Relaxed structures from a DFT study of these cases:
- a Zn vacancy near the interface of amorphous Al2O3 on amorphous InGaZn4O7
- a Zn vacancy with added H near the interface of amorphous Al2O3 on amorphous InGaZn4O7

They can include metastable forms and reference structures, such as a clean host or a free molecule. Learned potentials proposed many of the starting structures, and made any amorphous part.

A periodic cell (Al52Ga11In11O155Zn43), relaxed in r2SCAN:
272
Lattice="11 0 0 0 11 0 0 0 25.5228" pbc="T T T"
O 2.163 0.311 0.003
Zn 3.557 4.377 0.042
Al 3.605 1.344 0.057
Zn 0.537 1.308 0.221
O 5.502 3.868 0.175
O 8.553 7.757 0.17
Al 10.659 4.561 0.343
Zn 2.236 6.959 0.389
Zn 10.502 7.887 0.445
Zn 5.076 8.618 0.399
Ga 6.621 0.485 0.521
O 6.985 9.715 0.605
In 7.548 5.803 0.664
O 3.194 8.83 0.795
Zn 8.624 2.253 1.438
O 3.001 5.584 1.435
O 6.002 7.182 1.432
O 3.973 1.847 1.711
O 10.423 1.505 1.859
O 6.872 1.333 2.14
O 7.752 3.923 2.05
O 10.85 4.436 2.132
O 0.886 7.569 2.074
In 7.751 8.428 2.141
In 5.696 3.155 2.301
Zn 4.48 6.464 2.395
O 8.661 6.545 2.505
Zn 1.364 5.657 2.571
Zn 2.38 8.86 2.655
Zn 10.748 10.857 2.857
O 9.555 9.32 2.991
Ga 3.088 0.911 3.071
O 1.704 10.649 3.058
Zn 0.367 2.734 3.163
O 4.885 4.827 3.364
Zn 10.527 7.657 3.53
In 8.978 4.771 3.58
O 3.834 7.869 3.621
O 6.991 9.523 3.725
Zn 6.387 0.52 3.84
O 2.194 2.407 3.782
O 4.461 10.925 3.789
O 1.983 5.419 4.421
O 5.446 2.42 4.485
Zn 5.245 8.946 4.492
O 10.229 3.314 4.695
In 3.442 3.796 4.722
Ga 8.701 9.942 4.676
O 10.343 0.096 4.848
O 0.979 8.363 4.802
Zn 5.726 5.779 4.869
O 9.992 6.244 4.944
Zn 2.63 7.239 5.064
O 7.559 4.95 5.168
Zn 1.138 10.315 5.257
O 7.742 0.423 5.378
Zn 4.478 0.683 5.647
O 6.445 7.354 5.628
In 0.397 4.803 5.71
Zn 9.506 1.561 5.92
Ga 8.206 6.726 5.928
O 8.979 8.536 5.854
O 2.609 0.322 6.125
O 4.702 4.62 6.138
In 6.558 3.295 6.182
O 5.089 9.821 6.224
O 1.866 3.536 6.59
In 10.844 7.982 6.583
O 3.339 7.693 6.762
Zn 6.77 10.812 6.969
Zn 1.568 1.582 7.053
O 5.572 1.522 7.154
O 8.352 2.568 7.167
Zn 3.138 9.598 7.22
O 0.706 6.198 7.344
Zn 5.769 8.29 7.34
O 0.949 9.523 7.355
O 10.766 1.378 7.634
O 8.773 6.411 7.663
Zn 4.782 5.141 7.998
Zn 2.488 6.865 8.213
O 6.417 4.117 8.26
Ga 2.048 3.853 8.423
O 6.864 9.627 8.425
O 5.573 6.811 8.548
Zn 4.275 1.136 8.571
Zn 9.789 2.808 8.565
Zn 0.098 10.683 8.607
Zn 6.903 2.289 8.711
Zn 10.314 5.779 8.742
O 2.639 2.149 8.854
Zn 7.349 5.767 8.911
O 3.913 10.274 8.893
O 3.153 5.126 9.105
O 0.406 3.993 9.245
O 8.935 4.537 9.71
O 9.722 9.923 9.822
O 2.429 7.721 9.89
O 5.692 1.318 9.997
O 8.493 1.884 9.959
Zn 5.818 10.143 9.98
O 1.27 0.015 10.182
O 10.51 6.961 10.277
Zn 5.417 7.332 10.363
In 2.924 9.643 10.647
Ga 8.655 0.19 10.682
O 7.341 6.76 10.679
In 8.802 8.175 10.705
In 2.149 1.751 10.93
Ga 1.114 7.292 11.064
Zn 0.415 4.416 11.204
O 9.405 4.508 11.159
Zn 3.448 5.123 11.19
Ga 8.141 3.151 11.273
O 4.805 8.907 11.291
O 7.363 10.061 11.272
Ga 5.272 2.381 11.42
O 6.475 3.801 11.354
O 3.634 3.204 11.525
Zn 0.024 10.25 11.5
O 3.448 0.363 11.839
O 4.868 6.155 11.927
O 1.635 5.751 12.029
O 1.211 8.855 12.027
O 9.817 0.587 12.07
O 0.723 2.736 12.12
Zn 6.691 5.569 12.335
O 9.363 8.77 12.666
O 8.391 2.567 13.009
Zn 4.713 7.823 12.991
O 5.625 1.559 13.137
Ga 10.198 2.077 13.128
Zn 7.691 9.615 13.14
Al 4.084 0.546 13.446
O 7.981 6.204 13.633
Zn 10.979 8.623 13.642
Zn 9.652 5.487 13.802
O 2.959 7.553 13.853
Zn 4.308 3.356 14.023
Al 1.971 6.088 14.004
Zn 1.603 2.728 14.094
O 6.296 8.328 14.126
Ga 6.987 2.454 14.203
O 2.701 4.462 14.207
O 0.195 6.732 14.201
O 3.209 1.727 14.305
O 10.467 3.849 14.257
O 6.135 4.102 14.307
O 0.184 1.33 14.423
O 4.172 9.999 14.352
O 7.14 10.653 14.652
O 1.19 9.67 14.796
Al 2.801 8.935 14.928
Al 7.534 7.299 14.954
Al 5.714 9.769 15.29
Al 0.329 0.04 15.537
O 7.741 1.894 15.801
O 8.992 7.877 15.817
O 9.677 10.464 15.948
Al 8.075 0.193 16.012
Al 10.701 3.805 16.017
Al 5.857 4.804 16.014
O 4.311 5.737 16
O 1.766 6.015 15.951
Al 0.157 6.743 16.041
Al 2.929 4.466 16.128
O 1.437 3.29 16.202
O 4.547 3.285 16.162
O 6.816 6.388 16.259
O 10.03 5.453 16.497
O 5.277 0.184 16.57
O 3.126 8.431 16.575
O 6.264 8.904 16.727
O 0.888 0.556 17.038
O 7.343 4.171 16.955
Al 9.695 8.995 16.957
Al 4.801 1.818 17.106
O 0.296 8.215 17.053
O 9.821 2.901 17.179
Al 3.492 6.511 17.419
Al 1.581 2.034 17.487
Al 7.931 2.579 17.523
Al 8.467 5.42 17.483
O 7.69 10.979 17.743
Al 6.383 7.481 17.822
Al 1.885 8.671 17.835
O 3.243 1.567 17.931
O 3.017 4.752 17.913
Al 6.02 10.258 18
O 6.14 2.345 18.208
O 4.994 6.564 18.45
O 7.753 6.63 18.58
O 2.39 7.214 18.626
O 9.462 9.438 18.665
O 2.179 10.058 18.837
O 1.059 2.963 18.889
O 8.783 1.906 19.047
O 9.131 4.588 19.033
Al 10.18 3.1 19.059
O 5.952 8.834 19.109
Al 8.907 0.144 19.238
Al 3.281 0.375 19.248
O 5.039 0.15 19.339
Al 2.478 4.195 19.472
Al 5.708 3.102 19.723
O 6.432 4.694 20.05
O 3.906 3.112 20.093
O 1.109 5.299 20.072
Al 8.171 5.622 20.135
Al 5.17 5.933 20.093
O 0.703 8.416 20.142
Al 9.975 8.501 20.059
O 10.64 0.257 20.266
Al 1.998 6.968 20.341
Al 1.147 10.152 20.427
O 9.338 6.978 20.466
O 3.543 5.582 20.638
Al 5.008 8.643 20.592
O 7.724 10.829 20.558
O 2.408 0.436 20.795
Al 6.068 0.352 20.876
O 10.502 3.041 20.914
O 3.277 8.339 20.99
O 5.866 2.077 21.152
O 5.828 7.157 21.204
Al 0.546 4.36 21.425
O 9.481 9.181 21.637
Al 10.709 1.445 21.66
O 5.27 9.986 21.676
Al 4.209 2.636 21.847
O 2.166 3.75 22.045
O 8.349 5.537 22.014
O 1.806 6.637 22.149
Al 9.006 7.29 22.189
Al 8.381 10.489 22.226
O 0.925 10.058 22.363
O 9.207 1.137 22.524
Al 3.259 5.333 22.517
Al 2.319 0.316 22.589
O 3.929 1.147 22.774
O 4.686 4.082 22.818
Al 2.944 8.068 22.765
O 1.032 1.614 22.931
O 6.812 0.323 22.999
O 10.763 4.799 22.967
O 7.613 7.923 23.018
Al 5.951 7.212 23.098
O 4.184 6.827 23.171
Al 8.926 4.573 23.338
O 10.415 7.489 23.278
O 7.526 3.37 23.401
Al 10.594 9.306 23.387
Al 5.045 10.56 23.401
O 3.231 9.842 23.501
Al 7.876 1.654 23.565
Al 0.796 6.349 23.671
Al 1.616 3.252 23.781
O 8.941 9.948 23.893
Al 6.013 4.204 24.007
O 2.252 5.077 24.093
O 5.737 8.864 24.109
O 6.511 5.867 24.213
O 1.915 7.855 24.245
Al 7.684 8.884 24.565
O 2.995 2.725 24.768
Al 2.104 9.561 25.033
O 5.031 0.408 25.089
O 0.366 3.134 25.113
O 9.053 4.725 25.119
O 0.278 9.535 25.097
O 7.997 1.457 25.289
O 0.321 6.128 25.433

A periodic cell (Al52Ga11In11O155Zn43, charge +2), relaxed in r2SCAN:
272
Lattice="11 0 0 0 11 0 0 0 25.5228" pbc="T T T"
O 2.198 0.324 0.035
Al 3.636 1.359 0.043
Zn 3.593 4.388 0.046
Zn 0.561 1.326 0.166
O 5.535 3.888 0.167
O 8.578 7.77 0.192
Al 10.694 4.59 0.348
Zn 2.327 6.922 0.294
Zn 10.544 7.912 0.419
Zn 5.106 8.651 0.383
Ga 6.663 0.512 0.505
In 7.57 5.831 0.648
O 7.015 9.741 0.603
O 3.223 8.823 0.787
Zn 8.637 2.32 1.408
O 3.014 5.601 1.444
O 6.03 7.209 1.449
O 3.99 1.871 1.705
O 10.435 1.554 1.821
O 6.902 1.357 2.128
O 7.769 3.993 2.056
O 10.858 4.482 2.144
O 0.864 7.614 2.102
In 7.753 8.46 2.131
In 5.724 3.184 2.257
Zn 4.487 6.503 2.381
Zn 1.362 5.723 2.548
O 8.713 6.619 2.597
Zn 2.381 8.858 2.602
Zn 10.697 10.887 2.745
Ga 3.076 0.942 3.022
O 9.543 9.356 3
O 1.683 10.666 3.011
Zn 0.342 2.778 3.141
O 4.891 4.851 3.324
Zn 10.478 7.645 3.501
In 8.945 4.817 3.627
O 3.82 7.888 3.635
O 6.968 9.566 3.715
Zn 6.333 0.579 3.829
O 2.167 2.404 3.79
O 4.406 10.954 3.83
O 5.506 2.443 4.381
O 1.948 5.478 4.433
Zn 5.263 8.935 4.47
In 3.404 3.849 4.638
Ga 8.688 9.988 4.643
O 10.196 3.361 4.69
O 10.318 0.151 4.792
Zn 5.756 5.758 4.822
O 0.99 8.402 4.842
Zn 1.143 10.365 5.003
O 9.943 6.342 5.066
Zn 2.656 7.28 5.097
O 7.574 5.01 5.276
O 7.698 0.407 5.404
O 6.365 7.365 5.642
Zn 4.328 0.535 5.694
In 0.373 4.823 5.713
Zn 9.447 1.539 5.901
Ga 8.156 6.856 5.946
O 8.932 8.663 5.923
In 6.468 3.22 6.102
O 4.666 4.638 6.05
O 2.461 0.191 6.165
O 5.026 9.724 6.244
O 1.82 3.529 6.574
In 10.829 8.022 6.557
Zn 1.504 1.615 6.935
O 3.347 7.648 6.873
Zn 6.641 10.701 6.909
O 5.456 1.4 7.087
O 8.229 2.487 7.095
Zn 5.407 8.075 7.317
O 0.524 6.178 7.389
Zn 2.919 9.562 7.356
O 10.707 1.421 7.55
O 0.936 9.296 7.702
O 8.59 6.821 7.817
Zn 4.641 5.06 7.935
O 6.2 3.947 8.14
Zn 2.259 6.795 8.208
Ga 1.983 3.781 8.44
O 6.697 9.45 8.419
Zn 9.69 2.811 8.525
Zn 4.223 1.137 8.589
Zn 0.116 10.79 8.582
Zn 6.9 2.224 8.68
Zn 7.239 5.498 8.685
O 5.646 6.67 8.728
O 2.539 2.057 8.843
Zn 10.176 5.627 8.777
O 3.05 5.129 8.938
O 3.867 10.248 8.943
In 8.358 8.534 9.202
O 0.35 3.94 9.278
O 8.721 4.492 9.321
O 9.521 10.212 9.534
O 8.43 2.033 9.947
O 5.674 1.31 9.963
O 10.623 7.105 10.022
O 2.575 7.573 9.965
Zn 5.692 10.137 10.096
Zn 4.629 7.048 10.324
O 1.175 10.937 10.259
Ga 8.584 0.366 10.698
O 9.342 7.372 10.692
In 2.853 9.612 10.703
In 2.16 1.685 10.957
Ga 8.356 3.606 11.062
Ga 1.181 7.22 11.119
Zn 0.461 4.334 11.214
O 7.303 10.195 11.228
O 6.562 3.919 11.334
O 4.753 8.78 11.254
Ga 5.426 2.446 11.39
O 3.713 3.109 11.434
Zn 10.848 10.169 11.515
O 9.96 0.8 11.82
O 9.684 4.63 11.765
O 3.44 0.282 11.863
O 1.176 8.826 11.967
Zn 3.449 4.867 12.073
O 1.617 5.734 12.114
O 4.902 6.112 12.06
O 0.888 2.733 12.203
O 9.592 9.296 12.746
Zn 6.539 5.311 12.785
O 8.373 2.547 12.853
Zn 4.802 7.864 13.035
Zn 7.726 9.633 13.041
O 5.614 1.608 13.133
Ga 10.195 2.211 13.1
Al 4.113 0.518 13.441
Zn 9.687 5.418 13.526
O 7.988 6.228 13.648
Zn 0.048 8.67 13.727
O 2.972 7.553 13.843
Al 1.915 6.118 14.045
Ga 7.105 2.397 14.146
Zn 1.607 2.651 14.145
O 2.809 4.485 14.108
O 0.141 6.78 14.147
O 6.423 8.389 14.101
Zn 4.376 3.176 14.231
O 0.138 1.264 14.33
O 10.491 3.825 14.315
O 4.262 9.965 14.345
O 3.211 1.635 14.37
O 6.182 4.065 14.359
O 7.204 10.733 14.603
O 1.296 9.697 14.829
Al 7.608 7.312 14.981
Al 2.881 8.921 14.953
Al 5.82 9.814 15.281
Al 0.354 0.051 15.513
O 7.812 1.932 15.796
O 9.121 7.819 15.83
O 1.664 5.96 15.864
Al 8.145 0.224 15.994
O 4.31 5.747 16.003
Al 0.036 6.785 15.988
O 9.719 10.442 15.952
Al 10.741 3.845 16.051
Al 2.915 4.527 16.128
Al 5.894 4.826 16.077
O 1.498 3.291 16.173
O 4.588 3.302 16.221
O 6.777 6.435 16.233
O 5.333 0.192 16.566
O 10.065 5.445 16.572
O 3.191 8.379 16.591
O 6.424 8.945 16.707
O 0.891 0.611 17.012
O 7.383 4.204 17.004
O 0.344 8.222 17.044
Al 9.744 9.003 16.984
Al 4.851 1.811 17.146
O 9.87 2.923 17.217
Al 1.631 2.056 17.49
Al 7.974 2.58 17.537
Al 3.582 6.549 17.461
Al 8.567 5.377 17.571
O 7.75 0.043 17.736
Al 6.452 7.495 17.811
Al 1.918 8.658 17.832
O 3.28 1.564 17.932
O 3.022 4.803 17.904
Al 6.097 10.281 17.996
O 6.186 2.36 18.226
O 5.076 6.549 18.454
O 7.818 6.638 18.568
O 2.452 7.229 18.646
O 9.484 9.452 18.677
O 2.196 10.075 18.803
O 1.113 2.991 18.886
O 8.819 1.932 19.079
Al 10.228 3.103 19.088
O 9.188 4.595 19.109
O 5.969 8.842 19.077
Al 8.951 0.171 19.248
Al 3.321 0.366 19.241
O 5.085 0.164 19.325
Al 2.515 4.222 19.473
Al 5.76 3.129 19.738
O 3.951 3.151 20.084
O 6.483 4.718 20.078
O 1.15 5.318 20.08
Al 5.218 5.951 20.115
O 0.735 8.43 20.137
Al 10.006 8.521 20.073
Al 8.205 5.641 20.172
O 10.679 0.272 20.263
Al 2.031 6.986 20.349
Al 1.181 10.164 20.418
O 9.355 7.007 20.485
O 3.584 5.612 20.645
Al 5.041 8.671 20.583
O 7.756 10.838 20.558
O 2.45 0.437 20.785
Al 6.103 0.376 20.869
O 10.566 3.044 20.931
O 3.309 8.37 20.986
O 5.896 2.097 21.16
O 5.866 7.192 21.208
Al 0.59 4.377 21.43
Al 10.752 1.448 21.672
O 9.523 9.207 21.654
O 5.301 10.013 21.668
Al 4.235 2.664 21.845
O 8.383 5.566 22.043
O 2.211 3.772 22.059
O 1.838 6.659 22.152
Al 9.036 7.314 22.207
Al 8.408 10.507 22.231
O 0.961 10.079 22.36
O 9.241 1.15 22.524
Al 3.299 5.364 22.52
Al 2.358 0.332 22.58
O 3.959 1.174 22.776
O 4.721 4.111 22.816
Al 2.974 8.103 22.757
O 6.844 0.344 23.003
O 1.072 1.626 22.95
O 10.806 4.822 22.974
O 7.643 7.949 23.03
Al 5.979 7.246 23.1
O 4.213 6.863 23.177
Al 8.972 4.589 23.346
O 10.439 7.515 23.299
O 7.564 3.398 23.402
Al 10.623 9.336 23.381
Al 5.079 10.59 23.393
O 3.264 9.87 23.506
Al 7.907 1.68 23.552
Al 0.817 6.373 23.661
Al 1.652 3.276 23.783
O 8.971 9.972 23.906
Al 6.05 4.231 23.995
O 2.298 5.114 24.107
O 5.769 8.893 24.108
O 6.527 5.899 24.226
O 1.933 7.893 24.231
Al 7.716 8.907 24.567
O 3.024 2.746 24.771
Al 2.132 9.584 25.03
O 5.065 0.428 25.091
O 0.401 3.167 25.115
O 9.086 4.75 25.131
O 0.305 9.575 25.102
O 8.031 1.492 25.28
O 0.366 6.155 25.44

A periodic cell (Al52Ga11In11O155Zn43, charge +3, net moment 1 μB), relaxed in r2SCAN:
272
Lattice="11 0 0 0 11 0 0 0 25.5228" pbc="T T T"
O 2.196 0.317 0.05
Al 3.631 1.356 0.052
Zn 3.595 4.371 0.058
Zn 0.56 1.325 0.166
O 5.54 3.892 0.168
Zn 2.364 6.884 0.235
O 8.577 7.765 0.211
Al 10.69 4.596 0.354
Zn 10.554 7.913 0.433
Zn 5.106 8.658 0.393
Ga 6.662 0.512 0.506
In 7.561 5.835 0.642
O 7.007 9.738 0.617
O 3.217 8.803 0.777
Zn 8.643 2.329 1.398
O 3.022 5.602 1.447
O 6.041 7.215 1.465
O 3.984 1.888 1.71
O 10.44 1.565 1.831
O 6.907 1.37 2.125
O 7.779 4.011 2.058
O 0.848 7.622 2.114
In 7.76 8.47 2.15
O 10.855 4.491 2.156
In 5.735 3.194 2.252
Zn 4.489 6.511 2.383
Zn 1.364 5.742 2.54
Zn 2.371 8.853 2.587
O 8.731 6.647 2.662
Zn 10.705 10.899 2.752
Ga 3.078 0.95 3.025
O 9.549 9.374 3.023
O 1.69 10.67 3.02
Zn 0.357 2.788 3.145
O 4.912 4.864 3.333
Zn 10.472 7.648 3.512
In 8.958 4.815 3.638
O 3.822 7.899 3.632
O 6.985 9.6 3.741
Zn 6.35 0.598 3.826
O 2.177 2.406 3.828
O 4.421 10.966 3.821
O 5.52 2.457 4.386
O 1.962 5.476 4.431
Zn 5.252 8.97 4.438
In 3.435 3.865 4.628
O 10.219 3.364 4.713
Ga 8.713 9.996 4.67
O 10.337 0.163 4.812
Zn 5.793 5.753 4.829
O 1.01 8.401 4.853
Zn 1.161 10.364 5.006
O 9.967 6.348 5.118
Zn 2.674 7.277 5.098
O 7.598 4.987 5.303
O 7.725 0.438 5.42
O 6.414 7.368 5.622
Zn 4.332 0.551 5.679
In 0.403 4.826 5.726
Zn 9.475 1.557 5.912
Ga 8.195 6.859 5.953
O 8.964 8.68 5.964
In 6.472 3.211 6.126
O 4.674 4.653 6.074
O 2.472 0.197 6.175
O 5.018 9.724 6.232
O 1.864 3.579 6.636
In 10.87 8.006 6.572
Zn 1.561 1.658 6.918
O 3.378 7.609 6.884
Zn 6.634 10.716 6.897
O 5.462 1.405 7.067
O 8.256 2.478 7.14
Zn 5.444 8.07 7.263
Zn 2.967 9.556 7.344
O 0.587 6.158 7.427
O 10.756 1.459 7.535
O 0.981 9.275 7.722
O 8.628 6.814 7.834
Zn 4.652 5.076 7.949
O 6.211 3.938 8.165
Zn 2.295 6.81 8.247
O 6.726 9.458 8.391
Ga 1.996 3.798 8.495
Zn 0.181 10.818 8.537
Zn 4.253 1.148 8.578
Zn 9.755 2.803 8.568
Zn 7.28 5.484 8.649
Zn 6.981 2.249 8.731
O 5.688 6.674 8.68
Zn 10.208 5.623 8.809
O 2.593 2.09 8.873
O 3.907 10.255 8.937
O 3.119 5.09 9.132
In 8.402 8.573 9.156
O 8.751 4.468 9.326
O 0.383 3.946 9.355
O 9.576 10.258 9.547
O 5.727 1.318 9.949
O 8.543 2.028 10.032
O 10.704 7.103 9.998
O 2.643 7.583 9.983
Zn 5.707 10.17 10.056
O 1.203 10.961 10.222
Zn 4.804 7.227 10.265
O 9.472 7.552 10.68
In 2.844 9.643 10.685
Ga 8.603 0.356 10.768
In 2.158 1.684 10.963
Ga 8.387 3.627 11.11
Ga 1.234 7.192 11.115
O 7.33 10.122 11.175
O 6.575 3.902 11.318
Zn 0.419 4.321 11.328
Zn 3.483 4.998 11.281
O 4.765 8.859 11.275
Zn 10.79 9.983 11.285
Ga 5.438 2.429 11.382
O 3.727 3.121 11.528
O 3.456 0.301 11.843
O 9.643 4.781 11.761
O 4.915 6.132 11.935
O 1.148 8.783 11.966
O 9.829 0.448 12.13
O 1.712 5.691 12.076
O 0.77 2.627 12.182
Zn 6.502 5.312 12.745
O 8.402 2.554 12.843
O 9.481 9.137 12.893
Zn 4.755 7.84 12.995
Zn 7.589 9.619 13.022
O 5.639 1.567 13.097
Ga 10.165 2.042 13.135
Al 4.102 0.539 13.432
Zn 9.65 5.422 13.596
O 7.93 6.216 13.677
Zn 0.12 8.632 13.713
O 2.993 7.57 13.844
Zn 4.316 3.269 14.017
Al 2.029 6.081 14.021
Ga 7.096 2.363 14.111
Zn 1.574 2.667 14.137
O 6.326 8.394 14.085
O 2.767 4.45 14.241
O 0.237 6.733 14.224
O 3.208 1.69 14.316
O 10.489 3.828 14.302
O 6.163 4.025 14.307
O 4.221 10.008 14.355
O 0.113 1.32 14.484
O 7.166 10.717 14.599
O 1.287 9.713 14.816
Al 7.482 7.324 14.959
Al 2.871 8.945 14.954
Al 5.759 9.844 15.295
Al 0.323 0.014 15.568
O 7.814 1.919 15.766
O 8.875 7.776 15.936
O 9.683 10.373 15.923
Al 8.13 0.202 15.979
Al 10.716 3.775 16.031
Al 5.9 4.697 16.039
O 4.421 5.81 15.962
O 1.888 6.023 15.952
Al 2.905 4.405 16.144
Al 0.251 6.708 16.058
O 1.457 3.255 16.22
O 4.562 3.317 16.172
O 6.512 6.44 16.178
O 5.316 0.222 16.561
O 10.188 5.432 16.599
O 3.157 8.41 16.597
O 6.317 8.946 16.712
O 7.458 4.251 16.914
O 0.304 8.213 17.015
Al 9.665 8.938 16.977
O 0.838 0.546 17.084
Al 4.817 1.832 17.123
O 9.828 2.934 17.233
Al 3.49 6.556 17.408
Al 1.578 2.002 17.524
Al 7.969 2.582 17.51
Al 8.682 5.349 17.591
O 7.728 0.049 17.72
Al 6.383 7.526 17.84
Al 1.88 8.683 17.845
O 3.256 1.563 17.92
O 3.075 4.774 17.886
Al 6.074 10.302 18.001
O 6.169 2.432 18.169
O 4.987 6.61 18.455
O 7.782 6.606 18.455
O 2.36 7.204 18.613
O 9.462 9.457 18.661
O 2.216 10.065 18.837
O 1.092 2.979 18.899
O 8.784 1.937 19.08
Al 10.21 3.089 19.119
O 9.192 4.603 19.145
O 5.984 8.867 19.101
Al 8.937 0.173 19.243
O 5.089 0.201 19.323
Al 3.32 0.383 19.256
Al 2.509 4.218 19.46
Al 5.741 3.133 19.722
O 6.451 4.737 20.042
O 3.936 3.139 20.077
O 1.128 5.3 20.071
Al 5.17 5.962 20.095
O 0.702 8.429 20.128
Al 9.972 8.549 20.07
Al 8.15 5.643 20.167
O 10.665 0.27 20.261
Al 1.999 6.977 20.336
O 9.227 7.065 20.441
Al 1.173 10.164 20.425
O 3.55 5.6 20.631
Al 5.028 8.67 20.586
O 7.75 10.837 20.559
O 2.432 0.457 20.791
Al 6.104 0.384 20.89
O 10.553 3.029 20.948
O 3.29 8.359 20.968
O 5.896 2.112 21.148
O 5.847 7.182 21.198
Al 0.588 4.361 21.434
Al 10.748 1.432 21.686
O 9.518 9.214 21.665
O 5.281 10.015 21.666
Al 4.228 2.667 21.843
O 8.393 5.559 22.028
O 2.207 3.766 22.068
O 1.819 6.652 22.143
Al 9.008 7.319 22.193
Al 8.397 10.508 22.237
O 0.952 10.079 22.355
O 9.235 1.144 22.533
Al 3.285 5.362 22.52
Al 2.353 0.336 22.584
Al 2.952 8.105 22.742
O 3.959 1.174 22.773
O 4.715 4.117 22.809
O 6.828 0.355 22.987
O 1.064 1.621 22.968
O 10.806 4.814 22.977
O 7.626 7.944 23.033
Al 5.961 7.249 23.1
O 4.195 6.87 23.166
Al 8.972 4.589 23.343
O 10.419 7.506 23.281
O 7.56 3.403 23.399
Al 10.608 9.331 23.379
Al 5.066 10.59 23.396
Al 7.898 1.684 23.55
O 3.252 9.872 23.503
Al 0.796 6.373 23.653
Al 1.646 3.276 23.793
O 8.953 9.967 23.912
Al 6.044 4.234 23.99
O 2.299 5.12 24.114
O 5.761 8.897 24.113
O 6.513 5.903 24.224
O 1.913 7.895 24.216
Al 7.708 8.897 24.577
O 3.022 2.74 24.772
Al 2.123 9.578 25.029
O 5.061 0.427 25.097
O 0.401 3.171 25.129
O 9.082 4.756 25.131
O 0.295 9.573 25.098
O 8.025 1.494 25.277
O 0.366 6.158 25.44
